Relaxed point defects in In2SeS (P3m1)

Each is one defect in a periodic cell, named by the atoms that it adds and removes. Nearby atoms may have rearranged, and its site needn't be the most stable one. Unless it was free, the lattice is the bulk crystal's, which may come from another functional.

One interstitial In atom (In25S12Se12, charge -4, atomic moments summing to 0.6 μB), relaxed in r2SCAN+rVV10:
49
Lattice="8.0199 0 -9.247 -4.0099 6.9454 -9.247 4.01 6.9454 9.247" pbc="T T T"
Se -0.112 6.982 -13.277
Se 5.974 3.512 -13.146
Se 4.016 7.023 -12.998
Se 5.935 10.386 -12.991
In 0.714 6.613 -10.142
In 5.96 3.71 -9.398
In 2.101 3.599 -9.038
In 8.073 6.818 -8.95
In 4.11 6.911 -8.982
In 6.046 10.511 -8.988
In -1.916 7.987 -7.871
S 4.146 2.345 -7.595
S 1.981 5.877 -7.481
S 3.987 9.274 -7.489
S 8.069 9.265 -7.519
S 6.195 12.794 -7.392
S 6.083 5.71 -7.349
In 8.01 2.315 -5.583
In -2.162 5.939 -5.576
In -0.264 9.293 -5.587
In 4.08 2.406 -5.184
In 1.818 5.917 -5.071
In 3.897 9.307 -5.082
In 8.004 9.3 -5.109
In 6.119 12.822 -4.974
In 5.952 5.74 -4.94
Se 1.948 3.467 -4.05
Se -0.158 7.015 -3.909
Se 1.885 10.435 -3.91
Se 5.957 10.415 -3.868
Se 3.916 6.984 -3.831
Se 7.972 7.008 -3.812
Se 5.931 3.462 -3.733
In 11.595 6.481 -0.854
In 2.028 4.093 -0.824
In 1.993 10.029 -0.292
S 2.162 12.754 -0.256
S 3.937 2.197 -0.203
In 6.328 3.568 -0.219
S 0.207 2.139 -0.137
In 3.91 6.88 0.207
In 8.242 6.905 0.24
S 6.032 5.743 1.605
S 4.033 9.338 1.604
S 2.03 5.656 1.849
In 5.946 5.704 4.012
In 3.863 9.35 4.005
In 1.912 5.655 4.267
Se 3.997 7.014 5.216

One interstitial Se atom (In24S12Se13, charge +2), loosely relaxed in r2SCAN+rVV10:
49
Lattice="8.0199 0 -9.247 -4.0099 6.9454 -9.247 4.01 6.9454 9.247" pbc="T T T"
Se -0.09 6.955 -13.46
Se 6.047 10.359 -13.432
Se 6.158 3.474 -13.186
Se 3.991 6.979 -13.24
In 4.25 6.733 -9.452
In -0.129 6.878 -9.457
In 6.102 3.481 -9.276
In 6.356 10.355 -8.451
S 2.024 5.882 -7.985
S 4.174 9.248 -8.014
S -0.042 9.262 -8.024
S 4.008 2.332 -7.863
S 7.991 2.193 -7.756
S 6.095 5.729 -7.676
S -2.063 5.777 -7.621
S 6.099 12.694 -7.644
S 8.042 8.958 -7.15
In 1.995 5.795 -5.583
In 4.041 9.234 -5.552
In -0.052 9.26 -5.617
In 4.023 2.32 -5.463
In 7.991 2.321 -5.365
In 6.037 5.763 -5.279
In -2.028 5.79 -5.173
In 6.03 12.731 -5.202
In 8.017 9.189 -4.699
Se 1.999 10.419 -4.428
Se 1.98 3.505 -4.309
Se 3.951 6.971 -4.254
Se 0.071 7.012 -4.243
Se 5.967 3.418 -4.099
Se 5.839 10.403 -3.995
Se 8.024 6.742 -3.826
Se 0.053 10.45 -1.131
In 6.003 3.537 -0.312
In 0.011 6.768 -0.186
In 3.858 6.836 -0.235
In 6.091 10.47 -0.228
In 1.814 3.495 -0.12
In 8.195 6.974 -0.13
In 1.719 10.379 0.834
S 6.033 5.881 1.234
S 3.901 9.296 1.315
S 1.997 5.749 1.503
In 6.012 5.808 3.636
In 3.974 9.25 3.784
In 1.955 5.771 3.905
Se 4.045 6.942 4.992
In 4.034 6.901 8.958

One interstitial Se atom (In24S12Se13, charge +4), loosely relaxed in r2SCAN+rVV10:
49
Lattice="8.0199 0 -9.247 -4.0099 6.9454 -9.247 4.01 6.9454 9.247" pbc="T T T"
Se -0.093 6.926 -13.595
Se 6.016 10.339 -13.583
Se 4 7.002 -13.479
Se 6.241 3.584 -13.099
In -0.087 6.929 -9.619
In 4.06 6.945 -9.641
In 5.984 3.503 -9.461
In 8.019 7.218 -8.321
In 6.258 10.276 -8.336
S 2.009 5.819 -8.126
S -0.025 9.282 -8.095
S 8.005 2.296 -8.037
S 4.019 2.339 -7.911
S -2.087 5.721 -7.819
S 6.037 5.887 -7.81
S 4.114 9.224 -7.841
S 6.108 12.661 -7.825
S 8.02 9.256 -6.728
In 1.995 5.782 -5.713
In -0.013 9.259 -5.687
In 8.006 2.313 -5.625
In 4.01 2.317 -5.512
In 4.021 9.25 -5.359
In -2.016 5.768 -5.339
In 6.017 5.799 -5.33
In 6.019 12.707 -5.346
Se 0.071 6.984 -4.37
Se 1.934 10.482 -4.408
Se 6.036 3.417 -4.277
Se 2.021 3.545 -4.334
Se 3.921 6.9 -4.266
In 8.018 9.255 -4.201
Se 8.015 6.685 -3.833
Se 5.787 10.531 -3.845
Se 0.001 9.243 -0.834
In 6.085 3.406 -0.384
In 1.959 3.536 -0.354
In 3.967 6.97 -0.421
In 8.146 7.024 -0.245
In 6.035 10.359 -0.242
In 1.757 10.286 0.912
S 6.026 5.821 1.066
S 1.982 5.888 1.415
S 3.91 9.239 1.396
In 6.024 5.79 3.478
In 1.986 5.791 3.898
In 3.991 9.252 3.878
Se 4.092 6.891 4.941
In 4.027 6.958 8.867

One interstitial Se atom (In24S12Se13, charge -2), relaxed in r2SCAN+rVV10:
49
Lattice="8.0199 0 -9.247 -4.0099 6.9454 -9.247 4.01 6.9454 9.247" pbc="T T T"
Se 3.999 6.86 -13.494
Se 5.962 10.311 -13.447
Se 5.959 3.524 -13.345
Se -0.009 6.859 -13.192
In 0.337 7.17 -9.656
In 4.052 7.065 -9.284
In 2.069 3.461 -9.162
In 5.96 3.557 -9.194
In 6.075 10.449 -9.237
S -1.919 5.891 -7.978
S 8.039 2.356 -7.895
S 0.022 9.422 -7.924
S 2.115 5.813 -7.73
S 6.109 12.722 -7.674
S 4.065 2.339 -7.558
S 6.048 5.861 -7.637
S 4.031 9.318 -7.625
S 8.049 9.303 -7.645
In -2.064 5.719 -5.602
In 7.968 2.226 -5.504
In -0.048 9.224 -5.541
In 2.025 5.698 -5.366
In 5.873 12.586 -5.31
In 3.959 2.242 -5.153
In 5.962 5.732 -5.242
In 3.968 9.186 -5.225
In 7.964 9.199 -5.246
Se -0.072 6.909 -4.296
Se 6.063 3.382 -4.051
Se 1.879 10.312 -4.072
Se 1.947 3.476 -3.999
Se 3.953 6.88 -3.976
Se 7.935 6.906 -3.945
Se 5.97 10.306 -3.938
Se 2.039 1.105 -1.602
In 1.975 3.641 -0.354
In 0.07 6.949 0.029
In 2.054 10.42 -0.004
In 6.143 3.652 0.055
In 3.999 6.947 0.108
In 8.146 7.008 0.074
S 1.992 5.877 1.647
S 4.033 9.315 1.631
S 6.064 5.902 1.672
In 1.927 5.792 4.013
In 3.963 9.203 4.031
In 5.961 5.753 4.07
Se 3.92 6.894 5.283
In 3.92 6.952 8.94

One interstitial Se atom (In24S12Se13, charge +3, atomic moments summing to 0.6 μB), loosely relaxed in r2SCAN+rVV10:
49
Lattice="8.0199 0 -9.247 -4.0099 6.9454 -9.247 4.01 6.9454 9.247" pbc="T T T"
Se 6.033 10.347 -13.559
Se -0.103 6.929 -13.529
Se 3.999 6.999 -13.382
Se 6.198 3.531 -13.151
In 4.154 6.846 -9.553
In -0.109 6.893 -9.563
In 5.997 3.516 -9.384
In 8.015 7.044 -8.89
In 6.303 10.315 -8.379
S 2.012 5.834 -8.08
S -0.03 9.27 -8.1
S 4.009 2.332 -7.867
S 7.987 2.269 -7.941
S 4.141 9.238 -7.922
S -2.084 5.758 -7.73
S 6.041 5.804 -7.74
S 6.093 12.677 -7.723
S 8.029 9.071 -6.942
In 1.999 5.78 -5.674
In -0.025 9.255 -5.694
In 4.014 2.314 -5.469
In 7.995 2.314 -5.536
In 4.031 9.238 -5.452
In -2.019 5.781 -5.268
In 6.041 5.788 -5.306
In 6.02 12.717 -5.265
In 8.02 9.209 -4.456
Se 1.96 10.455 -4.445
Se 1.996 3.53 -4.325
Se 3.933 6.924 -4.271
Se 0.077 7.001 -4.335
Se 6.016 3.415 -4.204
Se 5.816 10.46 -3.918
Se 8.031 6.696 -3.82
Se 0.019 9.804 -1.017
In 6.069 3.465 -0.368
In 1.894 3.536 -0.277
In 3.92 6.922 -0.343
In 8.177 7.02 -0.191
In 6.064 10.382 -0.235
In 1.73 10.338 0.879
S 6.035 5.852 1.123
S 2.005 5.821 1.433
S 3.898 9.277 1.354
In 6.016 5.803 3.529
In 3.982 9.25 3.825
In 1.963 5.791 3.873
Se 4.065 6.912 4.944
In 4 6.935 8.942

One interstitial Se atom (In24S12Se13, charge -1, atomic moments summing to 0.6 μB), loosely relaxed in r2SCAN+rVV10:
49
Lattice="8.0199 0 -9.247 -4.0099 6.9454 -9.247 4.01 6.9454 9.247" pbc="T T T"
Se 3.788 6.771 -13.642
Se 6.02 10.338 -13.522
Se 0.048 6.821 -13.295
Se 6.009 3.429 -13.228
In 0.228 6.976 -9.604
In 6.107 10.205 -9.41
In 5.887 3.617 -9.205
In 3.938 7.078 -9.163
In 7.95 7.145 -9.218
In 2.065 3.655 -9.137
In -3.708 7.122 -8.758
S 6.167 12.901 -8.401
S 0.079 9.335 -7.942
S 8.059 2.498 -7.772
S -1.815 5.819 -7.679
S 6.011 5.905 -7.643
S 4.106 9.373 -7.573
S 8.061 9.401 -7.554
S 4.029 2.431 -7.539
S 2.031 5.896 -7.546
In 5.748 12.433 -5.834
In 0.007 9.162 -5.549
In 7.96 2.221 -5.354
In -2.035 5.712 -5.265
In 2.02 5.687 -5.177
In 5.964 5.733 -5.242
In 4.032 9.192 -5.159
In 7.951 9.213 -5.151
In 3.972 2.215 -5.143
Se 8.036 6.828 -4.062
Se -0.049 6.96 -4.089
Se 1.899 10.322 -4.104
Se 6.034 3.41 -4.012
Se 1.94 3.383 -3.94
Se 4.003 6.872 -3.91
Se 5.994 10.355 -3.895
Se 1.676 0.726 -1.517
In 2.119 3.523 -0.403
In 7.848 7.308 -0.152
In 4.111 7.023 0.012
In 2.029 10.414 0.026
In 6.213 3.619 0.056
S 1.97 5.893 1.365
S 6.107 5.897 1.608
S 4.058 9.339 1.58
In 1.942 5.742 3.734
In 6.003 5.754 4.023
In 3.971 9.191 3.982
Se 3.864 6.832 5.112

One interstitial S atom (In24S13Se12, charge +2), loosely relaxed in r2SCAN+rVV10:
49
Lattice="8.0199 0 -9.247 -4.0099 6.9454 -9.247 4.01 6.9454 9.247" pbc="T T T"
Se -0.092 6.946 -13.465
Se 6.041 10.355 -13.392
Se 6.168 3.445 -13.208
Se 3.986 6.968 -13.238
In 2.092 3.575 -9.489
In 4.239 6.718 -9.462
In -0.125 6.918 -9.428
In 6.111 3.462 -9.291
In 6.373 10.383 -8.46
S 4.194 9.262 -8.053
S 2.021 5.907 -7.962
S -0.038 9.267 -7.957
S 3.999 2.351 -7.869
S 7.996 2.189 -7.755
S 6.099 5.722 -7.701
S 6.098 12.716 -7.655
S -2.051 5.788 -7.602
S 8.042 8.957 -7.163
In 1.988 5.789 -5.561
In 4.041 9.223 -5.589
In 4.02 2.308 -5.47
In -0.044 9.25 -5.548
In 8.004 2.311 -5.364
In 6.035 5.746 -5.305
In -2.025 5.78 -5.153
In 6.027 12.729 -5.213
In 8.014 9.176 -4.704
Se 2.027 10.411 -4.408
Se 1.963 3.482 -4.328
Se 3.963 6.97 -4.271
Se 0.071 6.992 -4.195
Se 5.966 3.411 -4.112
Se 5.834 10.394 -4.02
Se 8.019 6.726 -3.845
S 0.047 10.556 -0.993
In 5.967 3.529 -0.305
In 3.846 6.797 -0.258
In 1.839 3.466 -0.107
In 0.016 6.838 -0.138
In 8.181 6.993 -0.138
In 1.696 10.405 0.828
S 6.03 5.883 1.23
S 3.879 9.302 1.254
S 1.987 5.735 1.497
In 6.012 5.787 3.633
In 3.971 9.239 3.724
In 1.959 5.745 3.901
Se 4.043 6.942 4.962
In 4.058 6.881 8.941

One interstitial S atom (In24S13Se12, charge +4), loosely relaxed in r2SCAN+rVV10:
49
Lattice="8.0199 0 -9.247 -4.0099 6.9454 -9.247 4.01 6.9454 9.247" pbc="T T T"
Se -0.086 6.93 -13.577
Se 6.025 10.335 -13.568
Se 4.007 7.004 -13.47
Se 6.254 3.588 -13.07
In -0.096 6.927 -9.601
In 4.055 6.944 -9.636
In 5.98 3.513 -9.437
In 8.024 7.248 -8.273
In 6.285 10.263 -8.29
S 2.006 5.806 -8.127
S -0.018 9.281 -8.083
S 8.007 2.312 -8.022
S 4.024 2.337 -7.896
S -2.093 5.708 -7.803
S 6.044 5.904 -7.797
S 4.13 9.221 -7.828
S 6.12 12.651 -7.808
S 8.021 9.255 -6.65
In 1.993 5.778 -5.715
In -0.006 9.262 -5.677
In 8.012 2.318 -5.611
In 4.017 2.316 -5.5
In -2.008 5.765 -5.322
In 6.024 5.803 -5.315
In 4.025 9.255 -5.345
In 6.024 12.706 -5.327
Se 0.079 6.986 -4.367
Se 1.938 10.476 -4.387
Se 6.039 3.419 -4.269
Se 2.027 3.544 -4.332
Se 3.918 6.897 -4.267
In 8.024 9.256 -4.123
Se 8.019 6.676 -3.801
Se 5.784 10.537 -3.814
S 0.003 9.25 -0.642
In 6.094 3.416 -0.354
In 3.986 6.951 -0.405
In 1.968 3.546 -0.331
In 8.15 7.018 -0.214
In 6.03 10.341 -0.219
In 1.734 10.27 0.96
S 6.037 5.824 1.099
S 1.981 5.903 1.435
S 3.896 9.23 1.409
In 6.029 5.787 3.511
In 1.99 5.788 3.919
In 3.992 9.253 3.892
Se 4.094 6.896 4.96
In 4.031 6.976 8.886

One interstitial S atom (In24S13Se12, charge -2), relaxed in r2SCAN+rVV10:
49
Lattice="8.0199 0 -9.247 -4.0099 6.9454 -9.247 4.01 6.9454 9.247" pbc="T T T"
Se 4.019 6.891 -13.508
Se 5.981 10.313 -13.502
Se 5.987 3.529 -13.348
Se -0.008 6.862 -13.19
In 0.14 6.994 -9.667
In 2.041 3.53 -9.162
In 5.92 3.595 -9.187
In 4.021 7.05 -9.224
In 6.073 10.479 -9.223
S -1.971 5.85 -7.979
S 0.045 9.351 -7.973
S 8.015 2.372 -7.939
S 2.069 5.852 -7.679
S 6.072 12.747 -7.662
S 4.034 2.366 -7.553
S 6.032 5.874 -7.601
S 4.044 9.332 -7.613
S 8.038 9.29 -7.634
In 7.975 2.244 -5.554
In -2.034 5.733 -5.595
In -0.028 9.217 -5.592
In 2.056 5.698 -5.313
In 5.902 12.611 -5.296
In 3.974 2.246 -5.152
In 5.983 5.744 -5.202
In 3.978 9.196 -5.215
In 7.986 9.208 -5.233
Se -0.06 6.926 -4.288
Se 6.085 3.376 -4.057
Se 1.874 10.313 -4.087
Se 1.97 3.46 -3.966
Se 3.98 6.901 -3.936
Se 7.977 6.913 -3.935
Se 5.984 10.333 -3.94
S 2.02 1.116 -1.539
In 2.011 3.553 -0.414
In 6.152 3.642 0.042
In 0.05 6.935 0.041
In 2.041 10.366 0.007
In 4.002 6.945 0.094
In 8.121 7.036 0.088
S 1.998 5.861 1.621
S 4.037 9.31 1.631
S 6.047 5.885 1.661
In 1.955 5.807 3.986
In 3.996 9.206 4.031
In 5.976 5.753 4.059
Se 3.946 6.897 5.281
In 3.942 6.97 8.865

One interstitial S atom (In24S13Se12, charge +3, atomic moments summing to 0.6 μB), loosely relaxed in r2SCAN+rVV10:
49
Lattice="8.0199 0 -9.247 -4.0099 6.9454 -9.247 4.01 6.9454 9.247" pbc="T T T"
Se -0.092 6.925 -13.504
Se 6.045 10.342 -13.531
Se 4.008 6.996 -13.366
Se 6.213 3.535 -13.124
In -0.119 6.901 -9.551
In 4.15 6.857 -9.543
In 5.994 3.512 -9.366
In 8.027 7.083 -8.855
In 6.326 10.303 -8.337
S 2.006 5.83 -8.081
S -0.024 9.279 -8.084
S 7.988 2.274 -7.919
S 4.155 9.241 -7.899
S 4.01 2.339 -7.839
S -2.092 5.752 -7.719
S 6.05 5.814 -7.739
S 6.098 12.668 -7.705
S 8.028 9.062 -6.87
In 2.004 5.776 -5.674
In -0.017 9.258 -5.677
In 8.007 2.313 -5.512
In 4.02 2.309 -5.442
In 4.039 9.235 -5.427
In -2.012 5.78 -5.256
In 6.055 5.792 -5.303
In 6.028 12.714 -5.245
In 8.024 9.208 -4.385
Se 1.966 10.453 -4.42
Se 2 3.534 -4.313
Se 3.939 6.912 -4.267
Se 0.087 6.997 -4.33
Se 6.024 3.422 -4.19
Se 5.813 10.466 -3.883
Se 8.037 6.682 -3.792
S 0.009 9.784 -0.838
In 1.892 3.543 -0.258
In 6.083 3.47 -0.349
In 3.93 6.919 -0.326
In 8.185 7.031 -0.165
In 6.058 10.366 -0.214
In 1.696 10.33 0.917
S 6.046 5.857 1.146
S 3.874 9.278 1.366
S 2.007 5.829 1.455
In 6.026 5.802 3.553
In 3.987 9.251 3.839
In 1.969 5.784 3.897
Se 4.07 6.914 4.96
In 3.994 6.946 8.96

One interstitial S atom (In24S13Se12, charge -1, atomic moments summing to 0.6 μB), loosely relaxed in r2SCAN+rVV10:
49
Lattice="8.0199 0 -9.247 -4.0099 6.9454 -9.247 4.01 6.9454 9.247" pbc="T T T"
Se 3.767 6.765 -13.685
Se 6.023 10.324 -13.488
Se 0.056 6.832 -13.283
Se 6.007 3.454 -13.229
In 0.101 6.964 -9.675
In 6.152 10.144 -9.419
In 5.909 3.606 -9.204
In 3.957 7.088 -9.176
In 2.079 3.62 -9.141
In -3.686 7.137 -8.779
S 6.202 12.886 -8.485
S 0.072 9.332 -7.982
S 8.06 2.49 -7.757
S -1.829 5.785 -7.72
S 6.036 5.907 -7.66
S 2.033 5.89 -7.604
S 4.119 9.38 -7.577
S 4.056 2.42 -7.533
S 8.08 9.364 -7.537
In 5.712 12.452 -5.905
In -0.012 9.185 -5.589
In 7.956 2.233 -5.335
In -2.053 5.721 -5.3
In 5.967 5.743 -5.259
In 2.008 5.696 -5.235
In 4.02 9.204 -5.163
In 3.97 2.221 -5.135
In 7.945 9.225 -5.13
Se -0.058 6.968 -4.142
Se 1.878 10.318 -4.113
Se 1.941 3.41 -3.957
Se 6.029 3.43 -4.008
Se 8.007 6.847 -4.018
Se 3.985 6.871 -3.945
Se 5.978 10.399 -3.926
S 1.642 0.856 -1.407
In 2.064 3.521 -0.416
In 7.835 7.299 -0.15
In 2.04 10.347 0.029
In 6.223 3.633 0.06
In 4.109 6.966 0.052
In 0.035 7.087 0.058
S 2.014 5.852 1.473
S 6.126 5.891 1.647
S 4.075 9.311 1.594
In 1.956 5.766 3.844
In 3.965 9.195 3.998
In 5.992 5.775 4.064
Se 3.887 6.867 5.203

In in place of one Se atom (In25S12Se11, charge -3), loosely relaxed in r2SCAN+rVV10:
48
Lattice="8.0199 0 -9.247 -4.0099 6.9454 -9.247 4.01 6.9454 9.247" pbc="T T T"
In 3.969 8.719 -14.126
In 5.539 5.937 -14.024
Se 6.104 3.28 -13.278
Se 6.063 10.441 -13.328
In 3.313 6.542 -12.149
In 6.084 10.256 -9.454
In 2.071 3.618 -9.403
In 1.929 10.268 -9.392
In 6.245 3.379 -9.183
In -0.143 6.838 -9.16
In 4.104 7.062 -9.14
S 5.975 12.778 -8.421
S 4.017 2.428 -7.831
S 2.086 5.875 -7.75
S 6.085 5.852 -7.798
S 3.984 9.347 -7.765
S -0.039 9.254 -7.74
S 8.052 9.343 -7.638
S 8.02 2.36 -7.403
S -1.97 5.867 -7.341
In 6.6 12.918 -5.939
In 4.036 2.252 -5.416
In 6.023 5.72 -5.392
In 1.972 5.768 -5.334
In -0.057 9.166 -5.316
In 4.042 9.252 -5.346
In 8.021 9.253 -5.209
Se 4.144 13.725 -4.54
Se 1.971 3.391 -4.23
Se 8.039 6.838 -4.153
Se 4.032 6.928 -4.172
Se 1.994 10.446 -4.248
Se 5.98 10.5 -4.249
Se 5.894 3.508 -4.114
Se 0.071 6.918 -4.037
In 7.885 7.168 -0.316
In 3.903 7.027 -0.196
In 0.05 7.136 -0.057
In 0.337 0.224 0.049
In 1.838 3.397 0.065
In 1.878 10.768 0.134
S 5.942 5.765 1.196
S 4.017 9.37 1.326
S 2.006 5.844 1.437
In 6.067 5.749 3.615
In 3.952 9.262 3.73
In 2.026 5.695 3.838
Se 4.091 6.918 4.904

In in place of one Se atom (In25S12Se11, charge -2, atomic moments summing to 0.6 μB), loosely relaxed in r2SCAN+rVV10:
48
Lattice="8.0199 0 -9.247 -4.0099 6.9454 -9.247 4.01 6.9454 9.247" pbc="T T T"
In 3.938 8.638 -14.646
In 5.603 5.997 -13.829
Se 5.925 10.267 -13.464
Se 6.118 3.288 -13.241
In 3.194 6.596 -11.999
In 6.133 10.271 -9.459
In 1.934 10.264 -9.41
In 6.063 3.52 -9.341
In 2.072 3.688 -9.341
In -3.679 7.045 -9.29
In -0.221 6.798 -9.035
In 4.065 7.006 -9.04
S 5.959 12.773 -8.335
S 4.004 2.405 -7.835
S 8.025 2.455 -7.806
S 6.072 5.856 -7.759
S 4.026 9.337 -7.791
S -0.001 9.242 -7.723
S 8.083 9.296 -7.677
S 2.063 5.887 -7.638
S -2.1 5.918 -7.175
In 6.407 13.035 -5.887
In 4.008 2.258 -5.418
In 6.063 5.67 -5.355
In 4.104 9.269 -5.366
In -0.014 9.126 -5.301
In 8.091 9.253 -5.255
In 2.019 5.766 -5.218
Se 4.053 13.74 -4.486
Se 6.074 10.62 -4.347
Se 1.994 3.371 -4.159
Se 6.031 3.359 -4.208
Se 2.029 10.424 -4.248
Se 8.059 6.847 -4.148
Se 4.119 6.948 -4.129
Se 0.135 6.939 -3.917
In 7.881 7.143 -0.304
In 3.89 7.073 -0.183
In 2.043 3.494 -0.055
In 0.052 7.066 -0.06
In 1.89 10.843 0.202
S 5.927 5.761 1.191
S 2.016 5.837 1.443
S 4.041 9.413 1.364
In 6.019 5.725 3.605
In 2.006 5.627 3.846
In 3.971 9.262 3.766
Se 4.052 6.878 4.917

In in place of one S atom (In25S11Se12, charge +1), relaxed in r2SCAN+rVV10:
48
Lattice="8.0199 0 -9.247 -4.0099 6.9454 -9.247 4.01 6.9454 9.247" pbc="T T T"
Se -0.027 6.979 -13.449
Se 5.957 3.435 -13.299
Se 3.944 7.067 -13.325
Se 5.87 10.334 -13.237
In 0.1 6.934 -9.273
In 3.997 7.037 -9.337
In 5.917 10.569 -9.255
In 6.437 3.293 -8.755
S 3.969 2.359 -7.903
S 5.971 5.851 -7.771
S 7.92 9.321 -7.771
S 3.933 9.356 -7.771
S 6.17 12.999 -7.795
S 2.057 5.826 -7.736
S -0.189 9.286 -7.661
S -1.906 5.859 -7.577
In 8.034 2.316 -5.772
In 3.986 2.33 -5.483
In 5.969 5.79 -5.351
In 3.961 9.284 -5.361
In 7.967 9.26 -5.353
In 6.055 12.8 -5.396
In 1.954 5.837 -5.332
In -2.079 5.822 -5.153
In -0.11 9.289 -5.229
Se 6.016 3.426 -4.266
Se 1.98 3.465 -4.193
Se 5.967 10.479 -4.163
Se 3.979 6.982 -4.103
Se 1.964 10.434 -4.089
Se -0.006 6.955 -4.002
Se 7.913 6.994 -4.041
In 0.083 12.908 -0.796
In 2.411 4.09 -0.48
In 8.042 6.899 -0.09
In 5.932 10.509 -0.143
In 5.876 3.495 -0.028
In 0.044 6.933 0.029
In 3.85 6.895 0.087
In 1.903 10.518 0.078
In 1.148 1.456 0.808
S 3.896 9.277 1.433
S 5.944 5.836 1.485
S 1.861 5.773 1.724
In 5.975 5.784 3.892
In 3.933 9.294 3.861
In 1.929 5.724 4.132
Se 3.995 6.997 5.16

In in place of one S atom (In25S11Se12, charge +3), relaxed in r2SCAN+rVV10:
48
Lattice="8.0199 0 -9.247 -4.0099 6.9454 -9.247 4.01 6.9454 9.247" pbc="T T T"
Se 5.978 3.437 -13.643
Se 0.026 6.884 -13.344
Se 4.024 6.873 -13.297
Se 6.182 10.442 -12.89
In 5.277 3.603 -9.866
In 5.981 10.586 -9.415
In 4.107 6.71 -9.312
In 0.012 7.159 -9.343
In 8.12 0.789 -8.397
S 7.959 9.1 -8.044
S 3.921 9.175 -8.018
S 1.923 5.757 -7.867
S -2.129 5.961 -7.88
S 6.182 13.06 -7.869
S 4.062 2.351 -7.599
S 6.333 5.265 -7.626
S -0.312 9.256 -7.606
In 8.216 3.504 -7.386
In 3.98 9.243 -5.599
In 8.007 9.19 -5.642
In 1.979 5.787 -5.454
In -2.003 5.841 -5.432
In 6.034 12.814 -5.441
In 4.06 2.32 -5.191
In 6.044 5.665 -5.198
In -0.052 9.275 -5.219
In 8.045 2.438 -4.8
Se 6.019 10.401 -4.426
Se 3.992 6.974 -4.268
Se 1.915 3.477 -4.198
Se 2.085 10.392 -4.201
Se -0.003 6.886 -4.122
Se 7.998 7.035 -4.106
Se 5.885 3.516 -3.694
In 2.812 3.852 -0.807
In 1.903 10.498 -0.294
In 0.132 6.679 -0.112
In 7.974 7.155 -0.084
In 3.938 6.787 -0.011
In 6.087 10.335 -0.009
In 5.774 3.413 0.105
S 3.933 9.208 1.269
S 6.057 5.786 1.447
S 1.901 5.404 1.762
In 4.022 9.225 3.692
In 6.038 5.784 3.866
In 2.033 5.719 4.213
Se 4.088 7.021 5.128

In in place of one S atom (In25S11Se12, charge -1, atomic moments summing to 0.9 μB), relaxed in r2SCAN+rVV10:
48
Lattice="8.0199 0 -9.247 -4.0099 6.9454 -9.247 4.01 6.9454 9.247" pbc="T T T"
Se 4.01 7.133 -13.423
Se 5.845 10.295 -13.445
Se -0.037 6.947 -13.342
Se 6.036 3.44 -13.219
In 5.459 3.849 -9.514
In 4.002 6.983 -9.335
In 6.107 10.428 -9.268
In 8.002 2.298 -9.178
In -0.119 6.974 -9.202
S 3.935 2.31 -7.756
S 1.995 5.82 -7.779
S 4.019 9.305 -7.762
S 6.015 5.894 -7.714
S 0.032 9.248 -7.653
S -1.962 5.737 -7.586
S 8.031 9.287 -7.632
S 6.006 12.717 -7.63
In 8.041 2.28 -6.142
In 1.992 5.785 -5.371
In 4.018 9.248 -5.365
In 4.047 2.32 -5.346
In 6.019 5.739 -5.31
In -2.041 5.792 -5.176
In -0.045 9.266 -5.238
In 8.024 9.251 -5.223
In 6.066 12.742 -5.219
Se 6.155 3.371 -4.286
Se 2.024 3.477 -4.097
Se 3.996 6.928 -4.107
Se 2.019 10.423 -4.085
Se 0.042 6.926 -4.025
Se 7.997 6.924 -4.015
Se 5.987 10.4 -4.017
In 2.539 3.835 -0.173
In 0.046 13.191 -0.218
In 5.966 3.455 -0.08
In 5.967 10.445 -0.068
In 8.128 6.926 0.009
In 0.062 6.978 0.044
In 4.009 6.982 -0.038
In 1.961 10.418 0.007
S 6.022 5.794 1.462
S 3.987 9.269 1.544
S 2.039 5.874 1.626
In 6.014 5.769 3.871
In 4.007 9.241 3.941
In 2.001 5.724 4.036
Se 4.041 6.92 5.206

In in place of one S atom (In25S11Se12, charge +2, atomic moments summing to 0.6 μB), relaxed in r2SCAN+rVV10:
48
Lattice="8.0199 0 -9.247 -4.0099 6.9454 -9.247 4.01 6.9454 9.247" pbc="T T T"
Se 3.933 7.077 -13.702
Se 0.05 6.963 -13.485
Se 5.918 3.489 -13.322
Se 5.773 10.278 -13.172
In 3.837 6.913 -9.423
In 5.984 10.371 -9.402
In 0.007 7.05 -9.258
In 6.32 3.352 -8.955
In 1.765 10.403 -8.863
S 6.017 12.873 -8.067
S 3.951 2.349 -7.931
S 5.921 5.864 -7.851
S -1.985 5.743 -7.822
S 1.921 5.738 -7.761
S 3.87 9.292 -7.818
S 7.947 9.262 -7.769
S -0.119 9.198 -7.398
In 8.099 2.418 -5.93
In 5.995 12.758 -5.646
In 3.994 2.309 -5.513
In -2.05 5.777 -5.402
In 1.918 5.805 -5.363
In 5.959 5.799 -5.433
In 7.972 9.238 -5.366
In 3.913 9.28 -5.381
In -0.101 9.244 -4.953
Se 6.061 3.427 -4.374
Se 5.943 10.515 -4.282
Se 3.954 6.949 -4.158
Se 2.026 3.444 -4.147
Se -0.074 6.806 -3.986
Se 7.833 7.002 -4.007
Se 2.013 10.38 -3.919
In 3.479 4.364 -1.372
In 7.739 6.906 -0.127
In 1.968 10.344 -0.054
In 5.812 10.405 -0.123
In 0.077 6.912 0.024
In 0.157 0.391 0.114
In 3.754 6.805 0.444
In 1.608 3.232 0.778
S 3.9 9.149 1.599
S 5.867 5.772 1.712
S 1.825 5.696 1.907
In 3.917 9.193 4.04
In 5.931 5.761 4.145
In 1.921 5.729 4.35
Se 3.972 6.952 5.439
